Relaxed structures from a DFT study of these cases:
- MoO2Cl2 adsorbed on a full inhibitor layer of aniline (bound by aniline → C6H6N* + ½ H2; 4.5 per nm²) on bare TiN(100)
- the reaction MoO2Cl2 → MoO2Cl2* (between the inhibitors) at a full inhibitor layer of aniline (bound by aniline → C6H6N* + ½ H2; 4.5 per nm²) on bare TiN(100)
- the reaction [C6H6N]* + MoO2Cl2 → Cl* + [C6H6N]MoO2Cl at a full inhibitor layer of aniline (bound by aniline → C6H6N* + ½ H2; 4.5 per nm²) on bare TiN(100)
- MoO2Cl2 adsorbed on a full inhibitor layer of aniline (bound by aniline → C6H6N* + ½ H2; 4.5 per nm²), less one molecule per cell, on bare TiN(100)
- the reaction MoO2Cl2 → MoO2Cl* + Cl* at a full inhibitor layer of aniline (bound by aniline → C6H6N* + ½ H2; 4.5 per nm²), less one molecule per cell, on bare TiN(100)

They can include metastable forms and reference structures, such as a clean host or a free molecule. Learned potentials proposed many of the starting structures, and made any amorphous part.

A slab (C42Cl2H42MoN87O2Ti80), relaxed in r2SCAN+rVV10 with the first 80 atoms held:
256
Lattice="13.3585 0 0 0 13.3585 0 0 0 27.5" pbc="T T F"
N 0 0 6
N 6.679 0 6
Ti 4.676 0.668 6
Ti 11.355 0.668 6
N 2.672 1.336 6
N 9.351 1.336 6
Ti 0.668 2.004 6
Ti 7.347 2.004 6
N 5.343 2.672 6
N 12.023 2.672 6
Ti 3.34 3.34 6
Ti 10.019 3.34 6
N 1.336 4.008 6
N 8.015 4.008 6
Ti 6.011 4.676 6
Ti 12.691 4.676 6
N 4.008 5.343 6
N 10.687 5.343 6
Ti 2.004 6.011 6
Ti 8.683 6.011 6
N 0 6.679 6
N 6.679 6.679 6
Ti 4.676 7.347 6
Ti 11.355 7.347 6
N 2.672 8.015 6
N 9.351 8.015 6
Ti 0.668 8.683 6
Ti 7.347 8.683 6
N 5.343 9.351 6
N 12.023 9.351 6
Ti 3.34 10.019 6
Ti 10.019 10.019 6
N 1.336 10.687 6
N 8.015 10.687 6
Ti 6.011 11.355 6
Ti 12.691 11.355 6
N 4.008 12.023 6
N 10.687 12.023 6
Ti 2.004 12.691 6
Ti 8.683 12.691 6
Ti 0 0 8.112
Ti 6.679 0 8.112
N 4.676 0.668 8.112
N 11.355 0.668 8.112
Ti 2.672 1.336 8.112
Ti 9.351 1.336 8.112
N 0.668 2.004 8.112
N 7.347 2.004 8.112
Ti 5.343 2.672 8.112
Ti 12.023 2.672 8.112
N 3.34 3.34 8.112
N 10.019 3.34 8.112
Ti 1.336 4.008 8.112
Ti 8.015 4.008 8.112
N 6.011 4.676 8.112
N 12.691 4.676 8.112
Ti 4.008 5.343 8.112
Ti 10.687 5.343 8.112
N 2.004 6.011 8.112
N 8.683 6.011 8.112
Ti 0 6.679 8.112
Ti 6.679 6.679 8.112
N 4.676 7.347 8.112
N 11.355 7.347 8.112
Ti 2.672 8.015 8.112
Ti 9.351 8.015 8.112
N 0.668 8.683 8.112
N 7.347 8.683 8.112
Ti 5.343 9.351 8.112
Ti 12.023 9.351 8.112
N 3.34 10.019 8.112
N 10.019 10.019 8.112
Ti 1.336 10.687 8.112
Ti 8.015 10.687 8.112
N 6.011 11.355 8.112
N 12.691 11.355 8.112
Ti 4.008 12.023 8.112
Ti 10.687 12.023 8.112
N 2.004 12.691 8.112
N 8.683 12.691 8.112
Ti 11.368 0.625 10.211
Ti 4.691 0.653 10.224
N 2.677 1.329 10.244
N 9.356 1.328 10.236
Ti 0.68 2.02 10.227
Ti 7.348 1.998 10.228
N 5.34 2.677 10.237
N 12.017 2.674 10.242
Ti 9.988 3.349 10.221
Ti 3.315 3.35 10.22
N 1.341 4.009 10.249
Ti 6.06 4.688 10.227
Ti 12.736 4.696 10.218
N 4.009 5.344 10.247
N 10.688 5.348 10.249
Ti 1.962 6.008 10.22
Ti 8.636 5.994 10.213
Ti 4.707 7.33 10.217
Ti 11.386 7.356 10.219
N 2.673 8.013 10.244
N 9.356 8.011 10.242
Ti 0.649 8.691 10.229
Ti 7.348 8.684 10.226
N 12.016 9.345 10.244
N 5.339 9.358 10.243
Ti 3.316 10.033 10.231
Ti 10.02 10.052 10.213
N 8.018 10.679 10.249
Ti 6.05 11.372 10.225
N 4.005 12.023 10.249
N 10.679 12.025 10.242
Ti 1.964 12.684 10.234
Ti 8.665 12.673 10.233
N 6.681 0.006 10.253
N 13.357 0.003 10.263
N 8.018 3.997 10.253
N 6.678 6.685 10.256
N 13.357 6.688 10.257
N 1.333 10.685 10.264
Ti 12.695 11.342 10.376
Ti 9.343 1.346 12.23
Ti 5.359 2.663 12.217
Ti 12.039 2.682 12.215
Ti 10.675 5.337 12.229
Ti 4.005 5.35 12.235
Ti 2.683 8.025 12.225
Ti 9.337 8.005 12.222
Ti 5.347 9.34 12.226
Ti 4.001 12.028 12.239
N 4.653 0.672 12.325
N 11.341 0.695 12.298
Ti 2.665 1.348 12.26
N 0.676 2.025 12.308
N 7.351 1.999 12.327
N 3.371 3.343 12.312
N 10.041 3.336 12.328
N 6.009 4.676 12.338
N 12.688 4.679 12.336
N 2.026 6.017 12.323
N 8.693 6.012 12.326
N 4.649 7.348 12.328
N 11.314 7.324 12.303
N 0.687 8.675 12.32
N 7.348 8.678 12.323
N 10.006 9.989 12.265
N 6.007 11.362 12.328
N 8.669 12.7 12.307
Ti 13.354 0.039 12.417
N 3.361 10.018 12.359
N 12.683 11.355 12.368
N 2.012 12.699 12.355
Ti 1.379 4.005 12.536
Ti 8.05 3.995 12.543
Ti 13.335 6.646 12.538
Ti 6.653 6.665 12.533
Ti 12.017 9.341 12.475
Ti 1.36 10.691 12.5
Ti 8.033 10.671 12.543
Ti 10.672 12.041 12.522
Ti 6.658 13.348 12.536
H 3.321 2.001 14.273
H 9.778 1.824 14.352
H 2.189 8.302 14.416
H 9.56 8.339 14.392
O 12.062 9.382 14.382
Mo 12.417 11.198 14.443
O 10.72 12.045 14.372
N 6.625 0.142 14.495
N 1.471 3.953 14.487
N 8.114 3.961 14.5
N 6.581 6.821 14.49
N 13.208 6.757 14.476
N 8.149 10.651 14.47
H 5.046 4.611 14.592
N 1.308 10.848 14.625
H 5.328 11.162 14.554
H 11.84 4.45 14.661
H 0.188 7.69 14.709
Cl 13.251 0.239 14.825
H 7.161 0.957 14.789
H 7.188 7.586 14.788
H 7.894 11.584 14.796
H 1.001 4.749 14.913
H 7.661 4.797 14.869
H 1.587 11.798 14.871
C 2.683 1.945 15.156
C 9.317 1.998 15.323
C 1.789 3.001 15.426
C 9.171 8.628 15.367
C 2.217 8.698 15.428
C 8.51 3.137 15.526
C 5.127 5.154 15.53
C 8.531 9.868 15.532
C 5.39 11.662 15.514
C 11.9 5.021 15.584
C 12.595 6.244 15.597
C 5.913 6.322 15.588
C 6.061 12.897 15.599
C 1.769 9.999 15.663
H 3.635 0.161 15.863
C 2.94 0.957 16.098
H 10.324 0.303 16.159
H 2.972 6.86 16.238
H 9.967 6.861 16.272
C 9.704 1.169 16.369
C 9.48 7.813 16.444
C 2.634 7.866 16.458
H 3.981 3.708 16.613
H 4.446 10.059 16.563
C 1.232 3.057 16.719
H 10.877 3.532 16.727
C 4.551 4.625 16.679
C 4.912 11.033 16.652
C 11.369 4.494 16.754
C 12.685 6.939 16.822
C 6.053 6.955 16.84
H 13.164 7.912 16.842
Cl 12.072 11.073 16.803
C 6.179 0.134 16.868
H 6.672 1.096 16.949
C 8.131 3.418 16.857
H 6.637 7.867 16.905
C 8.281 10.286 16.854
H 0.575 3.881 16.969
C 1.773 10.456 16.987
H 7.826 11.257 17.017
H 7.524 4.297 17.052
H 1.433 11.464 17.19
C 2.335 1 17.346
C 9.313 1.468 17.669
C 1.496 2.07 17.652
C 9.189 8.23 17.736
C 2.599 8.327 17.768
C 8.537 2.603 17.9
C 4.722 5.248 17.91
C 8.608 9.481 17.93
C 5.047 11.629 17.901
C 11.497 5.173 17.96
C 5.474 6.42 17.976
C 12.154 6.403 17.98
C 2.166 9.624 18.022
C 5.677 12.867 17.996
H 2.541 0.228 18.076
H 9.618 0.826 18.486
H 1.034 2.135 18.631
H 9.434 7.595 18.578
H 2.906 7.676 18.577
H 4.275 4.824 18.8
H 4.669 11.13 18.785
H 8.233 2.856 18.911
H 11.086 4.748 18.867
H 5.611 6.927 18.925
H 12.243 6.96 18.906
H 8.403 9.835 18.934
H 2.132 9.997 19.039
H 5.782 13.353 18.959

A slab (C42Cl2H42MoN87O2Ti80), relaxed in r2SCAN+rVV10 with the first 80 atoms held:
256
Lattice="13.3585 0 0 0 13.3585 0 0 0 27.5" pbc="T T F"
N 0 0 6
N 6.679 0 6
Ti 4.676 0.668 6
Ti 11.355 0.668 6
N 2.672 1.336 6
N 9.351 1.336 6
Ti 0.668 2.004 6
Ti 7.347 2.004 6
N 5.343 2.672 6
N 12.023 2.672 6
Ti 3.34 3.34 6
Ti 10.019 3.34 6
N 1.336 4.008 6
N 8.015 4.008 6
Ti 6.011 4.676 6
Ti 12.691 4.676 6
N 4.008 5.343 6
N 10.687 5.343 6
Ti 2.004 6.011 6
Ti 8.683 6.011 6
N 0 6.679 6
N 6.679 6.679 6
Ti 4.676 7.347 6
Ti 11.355 7.347 6
N 2.672 8.015 6
N 9.351 8.015 6
Ti 0.668 8.683 6
Ti 7.347 8.683 6
N 5.343 9.351 6
N 12.023 9.351 6
Ti 3.34 10.019 6
Ti 10.019 10.019 6
N 1.336 10.687 6
N 8.015 10.687 6
Ti 6.011 11.355 6
Ti 12.691 11.355 6
N 4.008 12.023 6
N 10.687 12.023 6
Ti 2.004 12.691 6
Ti 8.683 12.691 6
Ti 0 0 8.112
Ti 6.679 0 8.112
N 4.676 0.668 8.112
N 11.355 0.668 8.112
Ti 2.672 1.336 8.112
Ti 9.351 1.336 8.112
N 0.668 2.004 8.112
N 7.347 2.004 8.112
Ti 5.343 2.672 8.112
Ti 12.023 2.672 8.112
N 3.34 3.34 8.112
N 10.019 3.34 8.112
Ti 1.336 4.008 8.112
Ti 8.015 4.008 8.112
N 6.011 4.676 8.112
N 12.691 4.676 8.112
Ti 4.008 5.343 8.112
Ti 10.687 5.343 8.112
N 2.004 6.011 8.112
N 8.683 6.011 8.112
Ti 0 6.679 8.112
Ti 6.679 6.679 8.112
N 4.676 7.347 8.112
N 11.355 7.347 8.112
Ti 2.672 8.015 8.112
Ti 9.351 8.015 8.112
N 0.668 8.683 8.112
N 7.347 8.683 8.112
Ti 5.343 9.351 8.112
Ti 12.023 9.351 8.112
N 3.34 10.019 8.112
N 10.019 10.019 8.112
Ti 1.336 10.687 8.112
Ti 8.015 10.687 8.112
N 6.011 11.355 8.112
N 12.691 11.355 8.112
Ti 4.008 12.023 8.112
Ti 10.687 12.023 8.112
N 2.004 12.691 8.112
N 8.683 12.691 8.112
Ti 11.367 0.624 10.213
Ti 4.691 0.653 10.224
N 2.677 1.33 10.245
N 9.356 1.328 10.237
Ti 0.68 2.019 10.228
Ti 7.348 1.998 10.228
N 5.34 2.677 10.238
N 12.017 2.674 10.243
Ti 9.988 3.349 10.223
Ti 3.315 3.351 10.222
N 1.341 4.009 10.248
Ti 6.06 4.688 10.227
Ti 12.736 4.698 10.219
N 4.01 5.344 10.248
Ti 1.963 6.007 10.22
Ti 8.636 5.994 10.214
Ti 4.707 7.33 10.217
Ti 11.385 7.357 10.221
N 2.673 8.013 10.245
N 9.356 8.011 10.244
Ti 0.649 8.691 10.228
Ti 7.348 8.684 10.226
N 12.016 9.346 10.245
N 5.338 9.358 10.243
Ti 3.315 10.034 10.232
Ti 10.02 10.052 10.214
N 8.018 10.68 10.249
Ti 6.049 11.373 10.225
N 10.68 12.024 10.241
Ti 1.965 12.684 10.235
Ti 8.665 12.672 10.233
N 6.681 0.006 10.253
N 13.357 0.002 10.263
N 8.017 3.998 10.252
N 10.688 5.349 10.25
N -0.001 6.688 10.257
N 6.678 6.685 10.256
N 1.332 10.685 10.265
N 4.005 12.023 10.25
Ti 12.695 11.342 10.375
Ti 9.343 1.348 12.231
Ti 5.36 2.662 12.216
Ti 12.039 2.681 12.214
Ti 10.675 5.337 12.23
Ti 4.006 5.35 12.236
Ti 2.681 8.026 12.224
Ti 9.336 8.004 12.225
Ti 5.347 9.339 12.225
Ti 4.001 12.027 12.24
N 4.653 0.672 12.325
N 11.34 0.696 12.298
Ti 2.665 1.349 12.262
N 0.676 2.024 12.308
N 7.35 1.999 12.326
N 3.37 3.344 12.313
N 10.04 3.336 12.328
N 6.01 4.675 12.337
N 12.688 4.678 12.335
N 2.025 6.016 12.322
N 8.692 6.012 12.326
N 4.649 7.349 12.328
N 11.314 7.322 12.304
N 0.687 8.676 12.321
N 7.347 8.678 12.324
N 10.006 9.991 12.267
N 6.007 11.362 12.327
N 8.67 12.7 12.308
Ti 13.357 0.039 12.416
N 3.361 10.017 12.358
N 12.682 11.357 12.369
N 2.012 12.699 12.355
Ti 1.378 4.006 12.537
Ti 8.048 3.996 12.543
Ti 13.334 6.646 12.536
Ti 6.653 6.665 12.533
Ti 12.02 9.343 12.472
Ti 1.354 10.691 12.506
Ti 8.031 10.67 12.543
Ti 10.667 12.041 12.533
Ti 6.659 13.349 12.535
H 3.329 2.013 14.276
H 9.785 1.831 14.352
H 2.229 8.309 14.419
H 9.581 8.356 14.393
O 12.057 9.371 14.387
Mo 12.424 11.179 14.445
O 10.724 12.041 14.372
N 6.625 0.141 14.494
N 1.458 3.944 14.489
N 8.108 3.96 14.501
N 6.58 6.815 14.491
N 13.217 6.757 14.476
N 8.142 10.652 14.471
H 5.02 4.619 14.582
N 1.309 10.842 14.632
H 5.322 11.163 14.554
H 11.816 4.468 14.661
H 0.223 7.678 14.713
Cl 13.25 0.228 14.822
H 7.164 0.953 14.79
H 7.194 7.573 14.794
H 7.876 11.58 14.798
H 0.976 4.731 14.919
H 7.649 4.792 14.87
H 1.581 11.794 14.883
C 2.679 1.939 15.149
C 9.318 2 15.322
C 1.773 2.985 15.421
C 9.177 8.634 15.366
C 2.234 8.698 15.434
C 8.505 3.135 15.525
C 5.111 5.156 15.523
C 8.526 9.868 15.532
C 5.384 11.665 15.513
C 11.885 5.039 15.584
C 5.909 6.315 15.587
C 12.597 6.254 15.596
C 6.057 12.898 15.597
C 1.772 9.994 15.67
H 3.641 0.157 15.848
C 2.936 0.944 16.084
H 10.33 0.308 16.158
H 3.001 6.864 16.243
H 9.982 6.87 16.268
C 9.707 1.171 16.368
C 9.487 7.817 16.442
C 2.652 7.866 16.465
H 3.95 3.715 16.598
H 4.434 10.065 16.563
C 1.202 3.021 16.709
H 10.844 3.564 16.727
C 4.532 4.625 16.669
C 4.901 11.038 16.651
C 11.349 4.519 16.754
C 6.058 6.938 16.843
C 12.697 6.946 16.822
H 13.187 7.914 16.841
Cl 12.067 11.063 16.807
C 6.175 0.136 16.866
H 6.669 1.097 16.948
C 8.121 3.411 16.856
H 6.651 7.843 16.913
C 8.264 10.278 16.855
H 0.533 3.836 16.961
C 1.763 10.447 16.996
H 7.801 11.245 17.02
H 7.508 4.286 17.052
H 1.414 11.451 17.2
C 2.318 0.968 17.326
C 1.464 2.027 17.634
C 9.311 1.465 17.668
C 9.182 8.225 17.734
C 2.603 8.322 17.776
C 8.527 2.596 17.899
C 4.714 5.236 17.905
C 8.59 9.471 17.93
C 5.035 11.635 17.9
C 11.488 5.196 17.961
C 5.478 6.399 17.978
C 12.16 6.417 17.981
C 2.156 9.614 18.031
C 5.668 12.872 17.994
H 2.524 0.191 18.051
H 9.616 0.823 18.485
H 0.992 2.076 18.608
H 9.427 7.587 18.574
H 2.909 7.671 18.585
H 4.265 4.809 18.794
H 4.654 11.139 18.784
H 8.219 2.844 18.909
H 11.072 4.776 18.869
H 5.625 6.898 18.93
H 12.257 6.974 18.906
H 8.376 9.819 18.934
H 5.773 0 18.957
H 2.113 9.983 19.05

A slab (C42Cl2H42MoN87O2Ti80), relaxed in r2SCAN+rVV10 with the first 80 atoms held:
256
Lattice="13.3585 0 0 0 13.3585 0 0 0 27.5" pbc="T T F"
N 0 0 6
N 6.679 0 6
Ti 4.676 0.668 6
Ti 11.355 0.668 6
N 2.672 1.336 6
N 9.351 1.336 6
Ti 0.668 2.004 6
Ti 7.347 2.004 6
N 5.343 2.672 6
N 12.023 2.672 6
Ti 3.34 3.34 6
Ti 10.019 3.34 6
N 1.336 4.008 6
N 8.015 4.008 6
Ti 6.011 4.676 6
Ti 12.691 4.676 6
N 4.008 5.343 6
N 10.687 5.343 6
Ti 2.004 6.011 6
Ti 8.683 6.011 6
N 0 6.679 6
N 6.679 6.679 6
Ti 4.676 7.347 6
Ti 11.355 7.347 6
N 2.672 8.015 6
N 9.351 8.015 6
Ti 0.668 8.683 6
Ti 7.347 8.683 6
N 5.343 9.351 6
N 12.023 9.351 6
Ti 3.34 10.019 6
Ti 10.019 10.019 6
N 1.336 10.687 6
N 8.015 10.687 6
Ti 6.011 11.355 6
Ti 12.691 11.355 6
N 4.008 12.023 6
N 10.687 12.023 6
Ti 2.004 12.691 6
Ti 8.683 12.691 6
Ti 0 0 8.112
Ti 6.679 0 8.112
N 4.676 0.668 8.112
N 11.355 0.668 8.112
Ti 2.672 1.336 8.112
Ti 9.351 1.336 8.112
N 0.668 2.004 8.112
N 7.347 2.004 8.112
Ti 5.343 2.672 8.112
Ti 12.023 2.672 8.112
N 3.34 3.34 8.112
N 10.019 3.34 8.112
Ti 1.336 4.008 8.112
Ti 8.015 4.008 8.112
N 6.011 4.676 8.112
N 12.691 4.676 8.112
Ti 4.008 5.343 8.112
Ti 10.687 5.343 8.112
N 2.004 6.011 8.112
N 8.683 6.011 8.112
Ti 0 6.679 8.112
Ti 6.679 6.679 8.112
N 4.676 7.347 8.112
N 11.355 7.347 8.112
Ti 2.672 8.015 8.112
Ti 9.351 8.015 8.112
N 0.668 8.683 8.112
N 7.347 8.683 8.112
Ti 5.343 9.351 8.112
Ti 12.023 9.351 8.112
N 3.34 10.019 8.112
N 10.019 10.019 8.112
Ti 1.336 10.687 8.112
Ti 8.015 10.687 8.112
N 6.011 11.355 8.112
N 12.691 11.355 8.112
Ti 4.008 12.023 8.112
Ti 10.687 12.023 8.112
N 2.004 12.691 8.112
N 8.683 12.691 8.112
Ti 11.354 0.645 10.206
Ti 4.696 0.653 10.215
N 2.673 1.333 10.239
N 9.35 1.331 10.234
Ti 7.351 2.008 10.228
Ti 0.663 2.051 10.206
N 5.343 2.679 10.235
Ti 3.323 3.349 10.22
Ti 10.021 3.345 10.228
Ti 6.056 4.693 10.226
Ti 12.72 4.673 10.231
N 4.008 5.346 10.247
Ti 1.955 6.006 10.221
Ti 8.636 5.988 10.219
Ti 4.707 7.33 10.217
Ti 11.391 7.348 10.227
N 2.673 8.012 10.241
N 9.357 8.008 10.246
Ti 0.656 8.696 10.225
Ti 7.35 8.685 10.227
N 12.013 9.338 10.241
N 5.338 9.36 10.243
Ti 3.314 10.036 10.23
Ti 10.015 10.052 10.212
N 8.016 10.68 10.249
Ti 6.046 11.375 10.228
N 4.009 12.024 10.245
N 10.68 12.025 10.235
Ti 1.984 12.681 10.237
Ti 8.667 12.668 10.226
N 6.684 0.008 10.253
N 13.357 0 10.261
N 12.018 2.674 10.271
N 1.343 4.014 10.251
N 8.024 3.997 10.254
N 10.688 5.347 10.257
N 6.68 6.688 10.257
N 13.356 6.682 10.262
N 1.331 10.69 10.269
Ti 12.686 11.326 10.351
N 11.334 0.657 12.23
Ti 9.347 1.347 12.22
Ti 5.356 2.666 12.214
Ti 10.68 5.33 12.245
Ti 4.007 5.354 12.237
Ti 2.68 8.03 12.217
Ti 9.339 8.005 12.221
Ti 5.347 9.346 12.226
Ti 3.996 12.03 12.239
Ti 0.008 0.068 12.27
N 4.65 0.676 12.316
Ti 2.673 1.346 12.252
N 0.7 2.01 12.283
N 7.351 2.006 12.325
N 3.378 3.343 12.313
N 10.033 3.329 12.336
N 6.007 4.681 12.331
N 12.688 4.678 12.346
N 2.024 6.023 12.323
N 8.691 6.014 12.333
N 11.316 7.318 12.309
N 4.647 7.354 12.329
N 0.685 8.681 12.327
N 7.35 8.686 12.327
N 10.008 10 12.268
N 6.005 11.365 12.33
N 8.682 12.704 12.311
Ti 12.034 2.654 12.444
Ti 12.023 9.335 12.399
N 3.356 10.024 12.357
N 12.676 11.364 12.367
N 2.002 12.712 12.369
Ti 1.384 4.008 12.515
Ti 6.652 6.679 12.52
Ti 13.339 6.66 12.549
Ti 1.339 10.711 12.508
Ti 8.035 10.676 12.531
Ti 6.655 13.353 12.52
Ti 8.035 3.997 12.56
Ti 10.671 12.058 12.566
H 3.229 1.903 14.295
H 2.23 8.496 14.417
O 11.988 9.383 14.38
O 10.864 12.161 14.38
N 6.58 0.184 14.474
H 9.438 1.713 14.496
N 1.501 3.977 14.471
N 8.032 4.004 14.51
N 13.253 6.814 14.491
N 6.58 6.86 14.487
H 9.403 8.338 14.45
N 8.147 10.728 14.465
Mo 12.467 11.102 14.463
H 4.999 4.688 14.556
H 5.389 11.157 14.601
Cl 12.189 2.012 14.68
H 11.731 4.629 14.664
H 0.369 7.682 14.733
N 1.306 10.988 14.665
H 7.077 1.029 14.755
H 7.64 4.894 14.818
H 7.186 7.622 14.79
H 7.88 11.668 14.759
H 1.033 4.782 14.884
H 1.608 11.94 14.877
C 2.538 1.875 15.14
C 1.733 3.005 15.405
C 9.119 8.716 15.432
C 2.234 8.846 15.445
C 9.037 2.002 15.464
C 5.069 5.231 15.496
C 5.383 11.707 15.535
C 8.331 3.21 15.594
C 11.803 5.202 15.582
C 5.883 6.378 15.573
C 12.585 6.366 15.61
C 8.53 9.985 15.554
C 5.984 12.979 15.581
C 1.784 10.139 15.709
H 3.352 0.026 15.868
C 2.692 0.861 16.082
H 2.995 6.992 16.212
H 9.96 0.32 16.403
H 9.897 6.975 16.396
C 2.655 7.992 16.455
C 9.449 7.95 16.536
C 9.381 1.225 16.56
H 3.871 3.805 16.55
C 4.463 4.707 16.631
H 4.507 10.101 16.637
C 1.16 3.099 16.691
H 10.689 3.762 16.698
C 11.237 4.694 16.743
C 4.91 11.105 16.69
C 6.015 0.291 16.818
C 6.022 6.997 16.833
C 12.716 7.045 16.84
Cl 12.246 11.473 16.776
H 6.445 1.285 16.867
C 7.966 3.601 16.901
H 0.556 3.968 16.926
H 6.635 7.889 16.916
H 13.271 7.975 16.875
C 8.328 10.473 16.861
H 7.429 4.533 17.039
C 1.806 10.576 17.037
H 7.899 11.462 16.989
C 2.067 0.95 17.318
H 1.487 11.582 17.262
C 1.319 2.089 17.618
C 9.019 1.634 17.838
C 2.617 8.424 17.774
C 9.214 8.44 17.816
C 4.633 5.315 17.87
C 4.974 11.767 17.912
C 8.311 2.826 17.995
C 11.408 5.35 17.957
C 5.415 6.466 17.957
C 12.143 6.534 17.99
C 8.666 9.711 17.965
C 5.517 13.048 17.961
H 2.203 0.17 18.056
C 2.196 9.718 18.054
H 0.844 2.184 18.588
H 2.92 7.755 18.569
H 9.29 1.034 18.698
H 9.473 7.841 18.68
H 4.165 4.894 18.751
H 4.606 11.288 18.81
H 5.559 0.229 18.901
H 10.969 4.944 18.86
H 5.557 6.958 18.913
H 12.265 7.075 18.922
H 8.025 3.16 18.986
H 8.497 10.117 18.956
H 2.174 10.073 19.078
